Relaxed surfaces of Hf6C3N5 (P-3m1)

Miller indices refer to the conventional cell with roughly a = 3.3 Å, c = 18.0 Å. A slab's termination, or an adsorbate's site, needn't be the most stable one. Unless it was free, the lattice is the bulk crystal's, which may come from another functional.

A (01-14) slab (15 C, 30 Hf and 25 N atoms), relaxed in r2SCAN:
70
Lattice="3.244 0 0 0 21.4525 0 0 0 25.8604" pbc="T T F"
N 0 8.917 7.671
C 0 12.088 7.736
Hf 1.622 10.635 7.812
C 0 7.747 8.019
Hf 1.622 13.709 8.077
N 0 15.396 8.06
N 0 18.443 8.246
N 0 0.122 8.338
Hf 1.622 16.881 8.307
C 0 3.322 8.4
N 0 6.56 8.398
Hf 1.622 20.043 8.482
Hf 1.622 1.724 8.551
Hf 1.622 4.824 8.581
N 1.622 10.386 10.02
Hf 0 12.062 10.101
C 1.622 13.584 10.271
Hf 0 15.139 10.42
N 1.622 16.807 10.415
C 1.622 9.238 10.484
Hf 0 18.404 10.577
N 1.622 19.94 10.647
Hf 0 0.037 10.662
N 1.622 1.645 10.714
Hf 0 3.318 10.765
C 1.622 4.902 10.771
Hf 0 6.411 10.908
N 1.622 8.11 10.95
N 0 11.856 12.453
Hf 1.622 13.535 12.474
C 0 15.04 12.713
Hf 1.622 16.638 12.81
N 0 18.3 12.818
N 0 0 12.93
C 0 10.726 12.93
Hf 1.622 19.873 12.876
Hf 1.622 1.58 12.984
N 0 3.153 13.042
Hf 1.622 4.814 13.051
C 0 6.413 13.147
Hf 1.622 7.918 13.386
N 0 9.597 13.408
N 1.622 13.343 14.91
Hf 0 15.041 14.953
C 1.622 16.551 15.09
Hf 0 18.134 15.096
N 1.622 19.807 15.146
N 1.622 1.512 15.213
Hf 0 21.416 15.198
Hf 0 3.049 15.284
N 1.622 4.645 15.445
Hf 0 6.313 15.441
C 1.622 12.215 15.377
C 1.622 7.868 15.589
Hf 0 9.39 15.76
N 1.622 11.067 15.841
Hf 1.622 16.628 17.279
Hf 1.622 19.728 17.31
Hf 1.622 1.41 17.379
N 0 14.892 17.463
C 0 18.13 17.46
N 0 21.33 17.522
N 0 3.01 17.615
Hf 1.622 4.572 17.553
N 0 6.057 17.801
Hf 1.622 7.744 17.784
C 0 13.706 17.842
Hf 1.622 10.818 18.049
C 0 9.364 18.125
N 0 12.535 18.189

A (01-15) slab (15 C, 30 Hf and 25 N atoms), relaxed in r2SCAN with the first 24 atoms held:
70
Lattice="3.244 0 0 -1.622 23.0487 0 0 0 25.3876" pbc="T T F"
N 1.622 1.455 10.769
N 0 21.337 10.841
Hf 1.622 22.929 10.798
N 0 18.169 10.913
Hf 1.622 19.744 10.884
Hf 1.622 16.486 11.027
Hf 1.622 13.361 11.066
C 0 14.887 11.074
N 0 11.643 11.206
C 0 10.668 11.955
N 0 9.694 12.704
C 0 6.45 12.835
Hf 1.622 7.975 12.844
Hf 1.622 4.851 12.883
Hf 1.622 1.593 13.025
N 0 3.167 12.996
N 0 0 13.068
N 1.622 19.881 13.141
Hf 0 21.456 13.112
Hf 0 15.074 13.293
C 1.622 16.599 13.302
Hf 0 18.198 13.254
N 1.622 13.355 13.433
C 1.622 12.38 14.182
N 0 5.962 7.957
C 0 7.157 8.048
C 0 2.87 8.341
Hf 1.622 4.36 8.381
N 1.622 22.745 8.48
Hf 1.622 1.313 8.597
N 1.622 19.607 8.584
C 1.622 13.161 8.721
N 1.622 16.515 8.678
Hf 0 21.23 8.705
Hf 0 18.03 8.794
Hf 0 14.807 8.877
Hf 0 11.713 8.99
N 1.622 10.039 9.112
C 1.622 9.027 9.78
Hf 0 6.284 10.545
N 1.622 8.017 10.509
C 1.622 4.728 10.57
Hf 0 3.134 10.696
N 1.622 11.397 14.933
Hf 0 6.589 15.084
C 1.622 8.148 15.058
Hf 0 9.684 15.051
N 1.622 1.73 15.244
Hf 0 3.277 15.22
N 1.622 4.904 15.224
Hf 0 0.178 15.326
Hf 1.622 19.941 15.427
N 0 21.604 15.384
C 0 18.34 15.545
N 0 15.038 15.677
Hf 1.622 16.771 15.748
C 0 14.035 16.413
Hf 1.622 11.325 17.143
N 0 13.022 17.087
Hf 1.622 5.013 17.328
Hf 1.622 8.24 17.251
Hf 1.622 1.835 17.4
N 0 6.532 17.433
C 0 9.883 17.41
N 0 3.449 17.536
Hf 0 21.69 17.544
N 0 0.302 17.634
N 1.622 17.178 17.741
C 1.622 20.208 17.715
Hf 0 18.472 17.766

A (01-12) slab (12 C, 24 Hf and 20 N atoms), relaxed in r2SCAN:
56
Lattice="3.244 0 0 0 19.118 0 0 0 28.21" pbc="T T F"
Hf 1.622 11.891 7.491
C 0 13.219 7.958
Hf 1.622 14.673 8.742
N 0 16.243 9.156
N 1.622 10.916 9.392
Hf 1.622 17.583 9.806
C 1.622 9.792 9.997
N 0 0.014 10.161
Hf 0 12.435 10.173
N 1.622 8.782 10.609
Hf 1.622 1.476 10.751
C 1.622 13.851 10.781
N 0 2.966 11.07
Hf 0 15.311 11.358
Hf 1.622 4.494 11.664
N 1.622 16.942 11.781
C 0 6.062 11.974
Hf 1.622 7.499 12.401
N 0 11.538 12.359
Hf 0 18.398 12.427
N 1.622 0.843 12.702
C 0 10.363 12.738
Hf 1.622 13.19 12.907
N 0 9.204 13.118
Hf 0 2.32 13.337
C 0 14.591 13.576
N 1.622 3.882 13.651
Hf 1.622 16.14 13.957
Hf 0 5.455 14.253
C 1.622 7.005 14.634
N 0 17.713 14.559
Hf 1.622 0.157 14.873
N 1.622 12.392 15.092
Hf 0 8.405 15.303
N 0 1.634 15.508
C 1.622 11.232 15.472
Hf 1.622 3.197 15.783
Hf 0 14.096 15.809
N 1.622 10.058 15.851
C 1.622 15.534 16.236
N 0 4.653 16.429
Hf 0 17.101 16.546
Hf 1.622 6.284 16.852
N 1.622 18.629 17.14
C 0 7.744 17.429
Hf 0 1.001 17.459
N 0 12.813 17.601
N 1.622 2.463 18.05
Hf 1.622 9.16 18.037
C 0 11.803 18.213
Hf 0 4.012 18.404
N 0 10.679 18.818
N 1.622 5.352 19.054
Hf 0 6.922 19.468
C 1.622 8.376 20.252
Hf 0 9.704 20.719

A (01-13) slab (24 C, 48 Hf and 40 N atoms), relaxed in r2SCAN:
112
Lattice="6.488 0 0 -1.622 20.1236 0 0 0 25.2045" pbc="T T F"
N 0 0.231 7.747
Hf 1.572 1.538 7.987
Hf 4.916 1.538 7.987
N 0 3.075 8.122
N 3.244 3.069 8.149
Hf 1.631 4.625 8.509
Hf 4.857 4.625 8.509
C 3.244 6.221 8.539
N 0.001 11.798 8.468
N 3.244 11.798 8.469
C 0 6.217 8.57
C 0.001 10.596 8.676
C 3.244 10.597 8.684
Hf 1.622 13.463 8.816
Hf 4.867 13.459 8.818
Hf 1.622 7.67 8.905
Hf 4.866 7.67 8.905
N 0 9.377 8.913
N 3.244 9.38 8.928
C 0.001 14.905 8.902
C 3.245 14.905 8.901
Hf 1.623 16.472 9.396
Hf 4.867 16.459 9.395
N 0.014 18.114 9.56
N 3.231 18.114 9.56
Hf 4.866 19.54 9.655
Hf 1.622 19.562 9.823
N 1.62 1.111 10.088
N 4.868 1.112 10.089
Hf 0 2.7 10.398
Hf 3.244 2.718 10.396
N 1.621 4.264 10.636
N 4.867 4.264 10.636
Hf 0 5.889 10.907
Hf 3.244 5.894 10.898
N 1.624 13.007 10.997
N 4.867 13.006 11.001
C 1.62 7.482 11.065
C 4.867 7.482 11.065
Hf 0 14.645 11.248
Hf 3.245 14.645 11.248
C 1.623 11.811 11.312
C 4.866 11.81 11.314
Hf 0 8.961 11.441
Hf 3.244 8.961 11.443
N 1.62 10.627 11.614
N 4.866 10.624 11.614
C 1.622 16.148 11.566
C 4.867 16.144 11.566
Hf -0.008 17.702 11.865
Hf 3.253 17.702 11.865
N 1.622 19.36 12.009
N 4.866 19.367 11.992
Hf 1.608 0.781 12.324
Hf 4.88 0.781 12.324
N 3.244 2.341 12.575
N 0 2.365 12.629
Hf 1.636 3.926 12.881
Hf 4.852 3.926 12.881
N 0 5.47 13.195
N 3.244 5.463 13.213
Hf 1.63 7.129 13.34
Hf 4.857 7.128 13.34
C 0 8.682 13.639
C 3.243 8.687 13.639
N 0.002 14.204 13.59
N 3.245 14.206 13.59
Hf 1.622 15.869 13.763
Hf 4.866 15.869 13.761
C -0.001 13.019 13.892
C 3.244 13.021 13.89
Hf 1.622 10.186 13.957
Hf 4.865 10.186 13.956
C 0.002 17.348 14.14
C 3.243 17.348 14.14
N -0.002 11.823 14.207
N 3.243 11.824 14.203
Hf 1.622 18.941 14.298
Hf 4.866 18.936 14.306
N 1.623 0.442 14.569
N 4.865 0.442 14.569
Hf 0 1.988 14.809
Hf 3.244 2.006 14.806
N 1.624 3.595 15.116
N 4.864 3.595 15.116
Hf 0 5.268 15.381
Hf 3.244 5.29 15.549
N 1.608 6.716 15.645
N 4.88 6.716 15.645
Hf -0.001 8.358 15.809
Hf 3.243 8.372 15.81
C 1.621 9.925 16.303
C 4.865 9.925 16.303
N 1.622 15.453 16.292
N 4.866 15.45 16.276
Hf 0 17.16 16.3
Hf 3.244 17.16 16.3
Hf 0 11.367 16.389
Hf 3.243 11.371 16.386
C 1.621 14.235 16.529
C 4.866 14.233 16.52
C 1.622 18.613 16.635
Hf 1.613 0.082 16.696
Hf 4.875 0.082 16.696
N 1.621 13.033 16.737
N 4.866 13.033 16.735
C 4.866 18.609 16.666
N 0 1.637 17.056
N 3.244 1.632 17.082
Hf 1.672 3.169 17.217
Hf 4.816 3.169 17.217
N 3.244 4.475 17.458

A (01-15) slab (30 C, 60 Hf and 50 N atoms), relaxed in r2SCAN:
140
Lattice="6.488 0 0 -1.622 23.0487 0 0 0 26.1368" pbc="T T F"
N 0 5.908 7.754
C 0.001 7.103 7.754
N 3.244 5.738 8.123
C 0 2.747 8.246
C 3.244 2.75 8.233
Hf 1.696 4.352 8.187
Hf 4.792 4.351 8.187
Hf 1.619 1.215 8.528
Hf 4.87 1.215 8.528
N 1.622 22.66 8.515
N 4.866 22.66 8.511
N 1.622 19.557 8.756
N 4.866 19.557 8.764
Hf -0.003 21.14 8.829
Hf 3.247 21.14 8.829
C 1.621 13.244 8.861
C 4.867 13.245 8.86
N 1.622 16.529 8.902
N 4.866 16.526 8.892
Hf 0.001 18.022 9.003
Hf 3.243 18.021 9.003
N 1.627 10.116 9.052
N 4.86 10.117 9.056
Hf -0.001 11.807 9.053
Hf 3.245 11.809 9.059
Hf 0.001 14.876 9.069
Hf 3.242 14.876 9.069
C 1.629 9.037 9.613
C 4.859 9.037 9.615
Hf 3.244 6.221 10.128
N 1.635 7.969 10.249
N 4.854 7.967 10.249
Hf 0 6.236 10.301
C 1.62 4.665 10.364
C 4.868 4.665 10.364
Hf 0 3.085 10.533
Hf 3.244 3.057 10.565
N 1.622 1.399 10.677
N 4.866 1.398 10.677
Hf 1.622 22.835 10.827
Hf 4.866 22.839 10.825
N -0.002 21.29 10.98
N 3.246 21.29 10.98
N -0.003 18.154 11.116
N 3.247 18.154 11.116
Hf 1.622 19.756 11.09
Hf 4.866 19.753 11.098
Hf 1.622 13.425 11.223
Hf 4.866 13.424 11.221
N -0.001 11.739 11.256
N 3.244 11.743 11.262
C 0 14.944 11.283
C 3.244 14.944 11.283
Hf 1.622 16.498 11.291
Hf 4.866 16.493 11.263
C 0 10.691 11.909
C 3.245 10.696 11.916
C 3.244 6.429 12.547
Hf 1.627 4.84 12.636
Hf 4.861 4.84 12.637
C 0 6.442 12.551
Hf 1.63 7.945 12.626
Hf 4.859 7.944 12.626
N 0 9.66 12.563
N 3.246 9.666 12.571
N 0 3.168 12.785
N 3.244 3.169 12.813
Hf 1.619 1.587 12.945
Hf 4.869 1.587 12.945
N 3.244 0.005 13.067
N -1.622 23.043 13.07
Hf 0.003 21.462 13.191
Hf 3.241 21.462 13.191
N 4.866 19.88 13.324
N 1.622 19.881 13.352
Hf -0.008 15.104 13.51
Hf 3.251 15.104 13.511
Hf -0.005 18.209 13.5
Hf 3.249 18.209 13.5
N 1.622 13.388 13.574
N 4.864 13.383 13.565
C 1.622 16.606 13.586
C 4.866 16.62 13.59
C 1.622 12.358 14.228
C 4.865 12.353 14.22
Hf 0 6.551 14.845
Hf 3.244 6.556 14.874
C 1.622 8.105 14.854
C 4.867 8.105 14.853
Hf 0 9.624 14.914
Hf 3.244 9.625 14.915
N 1.623 11.31 14.881
N 4.866 11.306 14.875
Hf 0 3.293 15.046
Hf 3.244 3.296 15.039
N 1.625 4.895 15.021
N 4.863 4.895 15.021
N 1.624 1.759 15.157
N 4.864 1.759 15.157
Hf 0 0.214 15.31
Hf 3.244 0.21 15.312
N 0 21.65 15.46
N 3.244 21.65 15.46
Hf 1.622 19.964 15.603
Hf 4.866 19.992 15.571
Hf 1.622 16.813 15.836
C 0.002 18.384 15.773
C 3.242 18.384 15.773
N -0.013 15.08 15.888
N 3.256 15.081 15.888
Hf 4.866 16.827 16.009
C -0.007 14.012 16.524
C 3.251 14.012 16.521
Hf 1.621 5.027 17.134
Hf 4.867 5.027 17.134
Hf 1.621 8.173 17.068
Hf 4.868 8.173 17.067
Hf 1.623 11.242 17.084
Hf 4.865 11.24 17.077
N -0.005 12.933 17.085
N 3.25 12.932 17.081
N 0 6.52 17.235
N 3.244 6.523 17.245
Hf 1.625 1.909 17.308
Hf 4.863 1.909 17.308
C 0.001 9.804 17.276
C 3.243 9.804 17.277
N 0 3.492 17.381
N 3.244 3.492 17.373
N 0 0.389 17.622
N 3.244 0.388 17.626
Hf 0.003 21.834 17.609
Hf 3.24 21.834 17.608
Hf 3.318 18.697 17.95
C 1.622 20.302 17.89
C 4.866 20.299 17.904
N 4.866 17.311 18.014
Hf -0.074 18.697 17.95
C 1.621 15.946 18.382
N 1.622 17.141 18.382
